Relaxed structures from a DFT study of interstitial H near the interface of Al2O3 on GaN(0001)

They can include metastable forms and reference structures, such as a clean host or a free molecule. Learned potentials proposed many of the starting structures, and made any amorphous part.

A periodic cell (Al104Ga150H9N150O158, net moment 1 μB), relaxed in HSE06:
571
Lattice="11.037 11.47 0 -11.92 11.47 0 -0.3313 -0.3754 23.6772" pbc="T T T"
N -3.617 5.502 0.047
N 0.79 10.093 0.04
H -4.447 17.356 0.004
N 0.346 21.557 0.041
N 2.525 4.007 0.091
N -0.526 4.785 0.133
N -3.145 13.86 0.095
N 8.307 13.931 0.125
N 2.111 15.474 0.064
N -0.899 16.214 0.104
N 0.333 1.688 0.204
N 4.639 6.307 0.194
N -4.524 8.558 0.151
N 6.915 8.637 0.176
N -7.582 9.367 0.183
N 3.884 9.387 0.202
N -5.389 11.644 0.235
N 6.092 11.693 0.239
N -0.089 13.145 0.192
N 4.305 17.746 0.177
N 1.627 7.072 0.262
N -1.448 7.831 0.288
N -2.315 10.868 0.274
N 9.15 10.884 0.292
N 1.238 18.536 0.256
N -1.89 19.292 0.291
Ga -4.539 15.123 0.643
Ga -8.94 10.629 0.741
Ga 2.53 10.65 0.75
Ga -6.771 12.958 0.672
Ga 4.712 12.986 0.681
Ga -9.766 13.667 0.708
Ga 1.723 13.674 0.699
Ga 6.919 15.214 0.68
Ga -1.002 3.011 0.783
Ga 4.308 4.489 0.773
Ga 1.218 5.244 0.811
Ga -1.904 6.004 0.807
Ga -4.924 6.755 0.774
Ga 3.393 7.613 0.835
Ga 0.31 8.372 0.842
Ga -5.821 9.83 0.824
Ga 5.634 9.908 0.844
Ga -0.514 11.337 0.8
Ga -3.614 12.166 0.845
Ga -1.429 14.457 0.761
Ga 3.88 15.949 0.753
Ga 0.818 16.704 0.794
Ga -2.253 17.44 0.779
Ga 3.034 19.051 0.821
Ga -0.11 19.829 0.832
Ga -0.961 22.807 0.803
Ga -2.803 9.078 0.881
Ga 8.663 9.078 0.899
Ga 7.862 12.207 0.86
Ga 6.32 6.961 0.952
N -4.532 15.218 2.644
N 2.104 2.209 2.679
N -0.982 2.979 2.734
N 4.293 4.509 2.734
N -4.954 6.795 2.734
N -8.948 10.63 2.708
N 2.525 10.64 2.716
N -0.535 11.384 2.741
N 10.946 11.381 2.746
N -6.744 12.926 2.663
N 4.732 12.934 2.672
N 1.664 13.685 2.672
N -1.424 14.448 2.714
N 6.951 15.207 2.682
N 3.859 15.973 2.716
N 0.78 16.74 2.738
N -2.326 17.488 2.727
N 1.218 5.272 2.754
N -1.873 6.022 2.758
N 3.399 7.588 2.775
N 0.332 8.345 2.776
N -2.768 9.098 2.805
N 8.705 9.101 2.823
N -5.841 9.863 2.761
N 5.625 9.892 2.782
N -3.64 12.168 2.773
N 7.84 12.172 2.788
N 2.986 19.042 2.757
N -0.103 19.806 2.767
N 6.452 6.861 2.868
Ga -8.496 12.413 3.344
Ga 2.982 12.422 3.349
Ga -6.287 14.702 3.327
Ga 5.193 14.702 3.339
Ga -4.113 17 3.331
Ga 0.347 1.702 3.367
Ga 2.535 3.981 3.371
Ga -0.546 4.756 3.397
Ga -3.645 5.507 3.365
Ga 4.696 6.289 3.421
Ga 1.642 7.057 3.409
Ga -1.437 7.811 3.397
Ga -4.533 8.577 3.405
Ga -7.619 9.366 3.372
Ga 3.85 9.377 3.391
Ga 0.783 10.124 3.408
Ga -2.309 10.891 3.398
Ga 9.173 10.894 3.408
Ga -5.421 11.665 3.363
Ga 6.055 11.685 3.384
Ga -0.094 13.176 3.356
Ga -3.202 13.967 3.357
Ga 8.279 13.964 3.381
Ga 2.101 15.457 3.363
Ga -0.989 16.225 3.378
Ga 4.314 17.754 3.359
Ga 1.221 18.521 3.39
Ga -1.878 19.278 3.387
Ga 0.345 21.587 3.403
Ga 6.938 8.633 3.467
N 0.339 1.697 5.324
N 2.527 3.986 5.33
N -0.546 4.753 5.35
N -3.638 5.522 5.318
N -1.429 7.813 5.346
N -4.522 8.594 5.346
N -7.621 9.363 5.322
N 3.856 9.366 5.342
N -2.304 10.887 5.343
N -5.411 11.659 5.312
N 6.067 11.667 5.332
N -8.505 12.412 5.303
N 2.975 12.415 5.309
N -0.102 13.17 5.314
N 8.29 13.946 5.338
N -3.192 13.95 5.314
N -6.286 14.704 5.289
N 5.194 14.704 5.3
N 2.091 15.461 5.321
N -0.988 16.228 5.33
N -4.087 16.999 5.295
N 4.31 17.768 5.312
N 1.214 18.519 5.338
N -1.87 19.283 5.338
N 0.333 21.58 5.347
N 4.727 6.296 5.359
N 1.646 7.049 5.355
N 6.956 8.617 5.395
N 0.774 10.112 5.35
N 9.177 10.89 5.357
Ga 4.3 4.497 5.943
Ga -6.741 12.925 5.944
Ga -4.523 15.221 5.943
Ga 3.866 15.979 5.928
Ga 2.982 19.044 5.949
Ga -0.095 -0.079 6
Ga 2.094 2.203 5.98
Ga -0.977 2.966 5.987
Ga 1.214 5.264 5.998
Ga -1.878 6.028 5.973
Ga -4.956 6.802 5.952
Ga 6.516 6.806 5.952
Ga 3.409 7.58 5.977
Ga 0.329 8.328 5.995
Ga -2.745 9.099 5.975
Ga 8.743 9.103 5.992
Ga -5.853 9.876 5.955
Ga 5.617 9.891 5.988
Ga -8.943 10.634 5.974
Ga 2.532 10.639 5.982
Ga -0.54 11.393 5.988
Ga -3.64 12.161 5.953
Ga 7.838 12.158 5.978
Ga 4.735 12.931 5.958
Ga 1.653 13.679 5.973
Ga -1.422 14.441 5.967
Ga 6.957 15.214 5.961
Ga 0.772 16.738 5.981
Ga -2.325 17.499 5.958
Ga -0.107 19.794 5.985
N 2.087 2.201 7.94
N -0.967 2.954 7.948
N -4.075 3.744 7.912
N 4.303 4.51 7.883
N -1.88 6.024 7.923
N -4.944 6.819 7.896
N 6.531 6.819 7.899
N -8.059 7.579 7.898
N 3.413 7.579 7.92
N 0.336 8.316 7.946
N -2.722 9.096 7.924
N 8.759 9.097 7.939
N -5.853 9.886 7.9
N 5.619 9.895 7.931
N -8.955 10.633 7.921
N 2.523 10.633 7.929
N -0.525 11.378 7.941
N -3.632 12.147 7.905
N 7.839 12.143 7.932
N -6.753 12.925 7.891
N 4.726 12.928 7.904
N 1.647 13.675 7.933
N -1.411 14.43 7.926
N -4.516 15.217 7.894
N 3.868 15.988 7.871
N -2.323 17.495 7.909
N -0.102 19.786 7.939
N -0.084 -0.092 7.956
N 1.208 5.262 7.968
N 0.767 16.736 7.951
Ga -2.749 2.457 8.547
Ga -6.717 6.308 8.487
Ga 4.759 6.301 8.493
Ga -4.509 8.622 8.514
Ga 6.968 8.622 8.522
Ga -7.622 9.371 8.534
Ga -5.412 11.677 8.542
Ga -3.19 13.931 8.53
Ga -6.291 14.706 8.505
Ga 5.183 14.709 8.514
Ga 2.123 15.457 8.531
Ga 0.342 1.67 8.638
Ga 2.561 3.978 8.55
Ga -0.583 4.75 8.585
Ga -3.645 5.534 8.562
Ga 1.664 7.059 8.585
Ga -1.423 7.793 8.587
Ga 3.852 9.368 8.553
Ga -10.696 10.086 8.614
Ga 0.779 10.088 8.611
Ga -2.293 10.885 8.572
Ga 9.187 10.884 8.591
Ga 6.057 11.684 8.58
Ga -8.505 12.404 8.583
Ga 2.974 12.405 8.579
Ga -0.107 13.144 8.611
Ga -1.024 16.224 8.57
Ga -4.086 17.003 8.555
Ga 1.229 18.53 8.57
Ga -1.861 19.26 8.584
N -6.7 6.328 10.41
N 4.777 6.316 10.417
N -4.494 8.674 10.445
N -6.293 14.724 10.431
N 5.179 14.725 10.445
N -2.744 2.46 10.482
N 2.592 3.975 10.509
N -3.674 5.538 10.525
N -1.416 7.756 10.541
N 6.979 8.672 10.455
N -7.629 9.386 10.472
N 3.846 9.372 10.489
N -2.265 10.89 10.52
N 9.209 10.889 10.538
N -5.428 11.723 10.485
N 6.024 11.732 10.536
N -8.526 12.398 10.538
N 2.951 12.393 10.533
N -3.18 13.934 10.466
N 2.158 15.453 10.488
N -1.046 16.219 10.544
N -4.109 17.005 10.517
N -1.856 19.224 10.535
N 0.34 1.634 10.636
N -0.611 4.746 10.559
N 1.69 7.029 10.566
N -10.682 10.018 10.578
N 0.795 10.019 10.574
N -0.11 13.107 10.6
N 1.257 18.501 10.554
Ga 1.217 5.216 11.008
Ga -4.532 15.191 11.047
Ga 0.779 16.688 10.995
Ga -1.009 2.93 11.149
Ga -4.093 3.723 11.05
Ga 4.371 4.553 11.071
Ga -4.973 6.882 11.074
Ga 6.508 6.871 11.068
Ga -7.99 7.6 11.077
Ga 3.485 7.582 11.09
Ga -2.709 9.116 11.091
Ga 8.767 9.107 11.095
Ga -5.851 9.934 11.054
Ga 5.62 9.925 11.078
Ga -1.446 14.405 11.134
Ga 3.93 16.038 11.069
Ga 2.118 2.213 11.21
Ga -8.946 10.615 11.208
Ga 2.531 10.609 11.202
Ga 7.831 12.149 11.18
Ga -3.64 12.152 11.159
Ga -6.769 12.983 11.152
Ga 4.672 13.007 11.194
Ga 1.667 13.684 11.152
Ga -0.107 19.704 11.247
Ga -1.951 6.025 11.272
Ga 0.333 8.238 11.253
Ga -11.993 11.264 11.307
Ga -0.514 11.275 11.287
Ga -2.387 17.493 11.269
H -3.593 12.121 12.699
H 7.873 12.115 12.719
O 1.096 5.032 12.839
O -4.888 7.417 12.834
O 6.586 7.373 12.835
O 0.67 16.477 12.824
O -7.574 7.546 12.875
O 3.883 7.487 12.89
O -2.391 8.975 12.921
O -6.145 10.042 12.867
O 5.313 9.98 12.891
O -7.09 13.34 12.94
O -4.601 14.825 12.866
O 6.867 14.828 12.872
O -7.168 16.213 12.924
O 4.355 16.282 12.909
O -2.847 20.416 12.92
O 4.246 13.492 12.975
O 1.407 13.884 12.982
O 1.842 2.466 13.051
O -1.087 3.007 13.084
O -2.448 6.145 13.134
O -0.24 10.716 13.086
O -8.93 10.83 13.092
O 2.559 10.818 13.081
O -1.5 14.465 13.073
O -2.873 17.598 13.132
O -0.217 19.296 13.144
O -0.688 22.152 13.1
O 0.232 7.856 13.164
Al -3.328 7.688 13.66
Al -6.319 14.738 13.739
Al -3.777 19.127 13.665
Al 0.507 3.593 13.791
Al -6.172 8.437 13.801
Al 5.295 8.366 13.809
Al 5.179 14.814 13.758
Al 0.127 15.013 13.765
Al -2.759 2.898 13.896
Al 4.03 6.052 13.918
Al 0.841 6.379 13.94
Al -7.314 10.962 13.932
Al -3.179 14.371 13.868
Al 3.627 17.58 13.894
Al 0.418 17.833 13.92
Al 4.144 10.866 13.975
Al -0.895 9.214 14.066
Al -1.351 20.642 14.072
Al -10.347 11.074 14.321
Al 1.143 11.138 14.292
Al 2.537 13.83 14.38
Al -9.104 13.845 14.549
O -3.245 12.805 14.748
O 2.022 17.67 14.719
O -0.286 5.236 14.828
O 2.429 6.189 14.767
O -4.489 8.643 14.849
O 6.962 8.611 14.849
O 8.24 12.794 14.753
O -0.691 16.716 14.841
Al -2.138 5.747 14.911
Al -2.546 17.205 14.909
O 4.248 9.395 14.991
O -7.201 9.472 14.964
O 5.127 11.932 14.983
O -6.361 11.955 15.031
O -7.806 15.018 15
O 3.73 15.072 14.991
O 5.092 6.839 15.055
O -6.39 6.903 15.064
O -1.822 7.631 15.102
O -2.29 19.093 15.099
O 0.443 0.737 15.197
O -2.497 4.029 15.178
O 0.728 9.63 15.227
O 9.443 10.23 15.206
O -2.004 10.27 15.221
O -8.845 12.192 15.214
O 2.67 12.186 15.169
O 0.018 12.252 15.176
O -5.261 14.446 15.218
O 6.251 14.437 15.217
O -2.948 15.502 15.15
O 0.256 21.019 15.229
O 1.027 14.578 15.279
O 1.333 3.122 15.368
Al 9.721 11.948 15.371
Al -1.734 12.001 15.36
Al 6.608 12.63 15.583
Al -4.87 12.651 15.593
O -3.951 5.948 15.657
O -4.372 17.421 15.68
Al -3.481 9.649 15.935
Al 7.962 9.631 15.926
Al -4.957 7.344 16.118
Al 6.498 7.316 16.123
Al -4.005 4.223 16.291
Al -4.446 15.694 16.263
Al 2.417 6.468 16.52
Al -7.391 12.314 16.509
Al 4.089 12.305 16.485
Al 2.057 17.999 16.453
Al 0.625 1.942 16.647
Al -0.169 5.035 16.63
O -4.201 11.094 16.553
O 7.276 11.087 16.55
Al 0.264 13.5 16.595
Al -0.52 16.638 16.636
Al 4.064 9.14 16.679
Al -7.363 9.195 16.651
Al -7.569 15.41 16.721
Al 3.898 15.427 16.716
O -1.142 1.418 16.843
O -8.808 8.228 16.826
O -1.542 13.018 16.783
O 0.343 18.155 16.789
O 0.754 6.441 16.931
O 2.575 8.199 16.851
Al 0.991 9.119 16.886
O -2.141 17.306 16.945
Al 0.515 20.381 16.865
O -1.75 5.82 16.955
Al -1.842 7.604 17.02
Al -2.338 19.081 17.024
O -3.483 8.284 17.075
O 7.946 8.279 17.084
O -5.737 12.917 17.215
O 5.729 12.89 17.193
O -8.09 13.822 17.298
O 3.402 13.827 17.28
O 3.246 5.195 17.413
O 5.32 8.034 17.351
O -6.113 8.086 17.353
O -0.687 8.89 17.43
O -5.989 15.973 17.353
O 5.481 15.983 17.359
O 2.775 16.692 17.384
O -1.19 20.359 17.439
O -0.032 3.527 17.516
O 3.992 10.748 17.455
O -7.467 10.768 17.481
O -0.26 15.119 17.455
O -3.381 15.291 17.737
O -2.962 3.812 17.773
Al -1.894 2.455 18.025
Al -2.378 13.905 18.009
Al -4.762 11.817 18.072
Al 6.726 11.822 18.072
O -10.399 12.846 18.123
O 1.088 12.879 18.111
O -9.951 9.79 18.45
O 1.573 9.861 18.47
Al -2.408 5.353 18.696
O -3.398 12.629 18.739
Al -2.818 16.811 18.665
O 8.068 12.65 18.755
O -1.766 7.215 18.994
Al -8.629 13.776 18.979
Al 2.905 13.791 18.974
O -2.245 18.65 19.003
Al -6.402 7.688 19.058
Al 5.075 7.672 19.069
Al -1.185 9.298 19.109
Al -1.638 20.79 19.113
O 5.921 10.784 19.249
Al -10.377 11.406 19.18
Al 1.112 11.46 19.194
Al -6.033 16.1 19.166
Al 5.463 16.109 19.183
O -5.549 10.791 19.264
O -0.607 11.016 19.29
Al -0.076 14.936 19.323
O -1.068 22.493 19.314
Al 0.311 3.466 19.396
O 2.133 3.67 19.35
O -0.764 4.956 19.447
Al 2.944 5.306 19.384
O -6.823 6.014 19.389
O 4.662 6.003 19.41
O -7.73 8.814 19.441
O 3.752 8.812 19.419
O -2.772 10.108 19.359
O 8.689 10.114 19.379
Al -7.369 10.648 19.374
Al 4.103 10.648 19.357
O -1.315 13.668 19.426
O 1.753 15.148 19.356
O -1.163 16.427 19.392
Al 2.496 16.804 19.364
O 1.22 18.11 19.431
O -0.911 2.193 19.517
O 1.694 6.636 19.476
Al 1.952 8.444 19.65
O -8.527 12.054 19.602
O 2.971 12.072 19.598
O -3.935 5.202 19.703
Al -2.022 11.971 19.665
Al 9.423 11.971 19.692
O -7.109 14.748 19.679
O 4.407 14.736 19.674
O -4.369 16.638 19.66
Al 1.494 19.91 19.65
Al -0.183 6.659 19.809
Al -0.654 18.127 19.823
O -4.982 8.097 19.945
O 6.494 8.085 19.95
Al -4.342 9.677 19.867
Al 7.119 9.673 19.88
O 0.128 8.495 20.07
O -0.349 19.953 20.089
O -10.333 11.159 21.129
O 1.149 11.193 21.132
O 0.545 3.634 21.32
O 3.079 5.114 21.307
O -7.498 10.619 21.332
O 3.982 10.618 21.326
O 0.136 15.076 21.271
O 2.617 16.621 21.295
O -2.567 12.083 21.39
O 8.88 12.09 21.425
O -5.164 13.603 21.357
O 6.304 13.564 21.366
O -2.848 15.221 21.421
O -9.448 8.631 21.47
O 2.043 8.655 21.471
O -8.515 13.747 21.547
O 2.993 13.754 21.547
O 5.369 16.254 21.538
Al -4.241 16.508 21.518
O -1.169 17.748 21.548
O -2.51 3.859 21.593
O -0.696 6.315 21.553
O -4.217 9.749 21.635
O 7.248 9.732 21.647
Al -6.672 14.434 21.559
Al 4.816 14.42 21.56
O -6.085 16.26 21.56
Al -3.872 5.13 21.654
O -3.457 6.919 21.727
O -6.648 7.641 21.746
O -1.431 9.252 21.737
Al -8.762 11.918 21.672
Al 2.734 11.927 21.675
O -3.929 18.345 21.748
O 4.82 7.642 21.759
Al 0.487 9.597 21.765
Al 1.823 15.113 21.843
O -1.899 20.708 21.759
Al 0.027 21.047 21.77
Al 2.245 3.639 21.877
Al -0.867 4.52 21.927
Al 6.62 8.046 21.911
Al -4.847 8.068 21.891
Al -3.537 13.582 21.881
Al 7.916 13.603 21.916
Al -1.275 15.936 21.896
Al 4.492 5.896 22.016
Al -7.822 8.997 22.002
Al 3.662 9.007 22.024
Al 4.042 17.369 21.996
Al -1.848 7.52 22.139
Al -2.693 10.466 22.131
Al 8.764 10.462 22.149
Al -2.317 18.966 22.139
H -0.025 1.294 22.863
H 1.302 6.723 22.922
H -5.687 11.235 22.893
H 5.797 11.277 22.898
H -0.44 12.748 22.85
H 0.909 18.189 22.915
N -4.054 16.278 23.465
N -8.835 11.984 23.653
N 2.654 11.994 23.653
N -6.666 14.349 23.657
N 4.827 14.355 23.658
